Relaxed structures: Zn0.5Cd0.5Se/Cd0.625Mg0.375S0.625Se0.375 on Zn0.75Cd0.25Se(001)

Each layer is strained to the substrate's lattice, and an alloy is one quasirandom cell.

Bulk Cd0.625Mg0.375S0.625Se0.375, strained in its (001) plane (10 Cd, 6 Mg, 10 S and 6 Se atoms), relaxed in r2SCAN+rVV10:
32
Lattice="8.1515 0 0 0 8.1515 0 0 0 12.0833" pbc="T T T"
Cd 0.034 0.035 0.756
Cd 4.031 8.122 0.833
Mg 8.143 4.022 0.853
Mg 4.098 4.101 0.922
S 2.02 4.122 2.247
S 6.141 4.062 2.29
Se 6.135 0.022 2.402
S 2.006 8.103 2.354
Mg 6.185 6.023 3.747
Mg 1.955 6.086 3.731
Cd 2.041 2.062 3.774
Mg 6.115 2.141 3.804
S 4.135 2.072 5.221
S 8.095 2.071 5.22
Se 4.072 6.083 5.169
S 8.146 6.078 5.181
Cd 4.154 0.042 6.735
Cd 8.077 8.14 6.666
Cd 4.091 4.037 6.821
Cd 8.135 4.085 6.758
Se 2.017 0.021 8.259
S 2.017 4.051 8.251
S 6.134 4.116 8.319
S 6.14 8.124 8.321
Mg 6.122 6.118 9.72
Cd 6.169 2.044 9.803
Cd 2.038 6.048 9.8
Cd 1.975 2.102 9.859
Se 4.154 6.033 11.341
Se 8.08 6.031 11.349
Se 4.083 2.112 11.412
S 8.138 2.116 11.413

A superlattice of the two layers (25 Cd, 11 Mg, 16 S, 32 Se and 12 Zn atoms), relaxed in r2SCAN:
96
Lattice="8.1515 0 0 0 8.1515 0 0 0 36.1834" pbc="T T T"
Zn 0.021 0.02 0.698
Cd 4.05 0.042 0.769
Cd 4.031 4.026 0.822
Cd 0.035 4.082 0.759
Se 6.244 0.088 2.217
Se 1.903 8.15 2.305
Se 6.128 3.978 2.382
Se 2.014 4.081 2.488
Zn 1.99 1.987 3.773
Zn 6.168 1.984 3.771
Zn 1.989 6.168 3.791
Cd 6.154 6.163 3.829
Se 4.075 1.915 5.093
Se 0.006 2.026 5.237
Se 3.946 6.226 5.247
Se 0.126 6.11 5.377
Zn 0.033 0.035 6.69
Zn 4.028 0.048 6.679
Zn 0.042 4.024 6.696
Cd 4.025 4.021 6.689
Se 6.107 0.008 7.994
Se 2.031 0.118 8.13
Se 6.227 4.079 8.132
Se 1.915 3.957 8.273
Zn 1.992 1.985 9.725
Cd 6.168 1.992 9.728
Cd 1.991 6.163 9.718
Cd 6.177 6.174 9.723
Se 3.963 2.012 11.156
Se 0.123 1.896 11.316
Se 4.083 6.123 11.295
Se 0.009 6.253 11.46
Cd 4.021 4.02 12.849
Cd 4.031 0.04 12.907
Cd 0.04 4.031 12.856
Zn 0.055 0.048 12.951
Se 6.213 0.137 14.383
Se 6.103 3.952 14.434
Se 1.95 0.007 14.534
Se 2.037 4.079 14.565
Zn 2.033 2.046 15.938
Zn 6.122 2.035 15.936
Zn 2.02 6.116 15.939
Cd 6.127 6.135 15.888
Se 0.002 2.111 17.332
Se 4.076 2.085 17.32
Se 0.096 6.045 17.435
Se 3.977 6.06 17.399
Cd 0.053 0.037 18.93
Cd 4.015 0.018 18.945
Mg 0.012 4.044 19.01
Mg 4.064 4.057 18.989
S 2.038 4.099 20.393
S 6.113 4.058 20.382
Se 6.117 0.02 20.524
S 2.027 8.122 20.52
Mg 6.111 2.143 21.927
Mg 6.169 6.014 21.866
Mg 1.978 6.082 21.852
Cd 2.045 2.065 21.953
Se 4.076 6.084 23.311
S 8.147 6.076 23.288
S 4.154 2.076 23.374
S 8.077 2.073 23.364
Cd 8.078 8.129 24.806
Cd 4.155 0.041 24.887
Cd 8.136 4.097 24.897
Cd 4.093 4.044 24.972
Se 2.015 0.023 26.417
S 2.016 4.056 26.403
S 6.138 4.121 26.469
S 6.142 8.121 26.477
Mg 6.116 6.114 27.874
Cd 1.983 2.111 28.025
Cd 6.162 2.05 27.962
Cd 2.046 6.048 27.97
Se 4.164 6.007 29.516
Se 8.071 6.019 29.5
Se 4.088 2.128 29.596
S 8.133 2.125 29.572
Cd 0.018 0.029 30.981
Mg 8.124 4.025 31.103
Cd 4.05 8.113 31.072
Mg 4.11 4.1 31.226
S 1.994 4.136 32.501
S 6.168 4.062 32.61
S 2.002 8.089 32.558
Se 6.144 0.013 32.657
Cd 2.014 2.041 33.976
Mg 1.93 6.109 33.971
Mg 6.148 2.103 34.1
Mg 6.22 6.05 34.056
S 4.101 2.062 35.415
Se 4.051 6.084 35.382
S 8.14 1.953 35.528
S 0.025 6.213 35.521
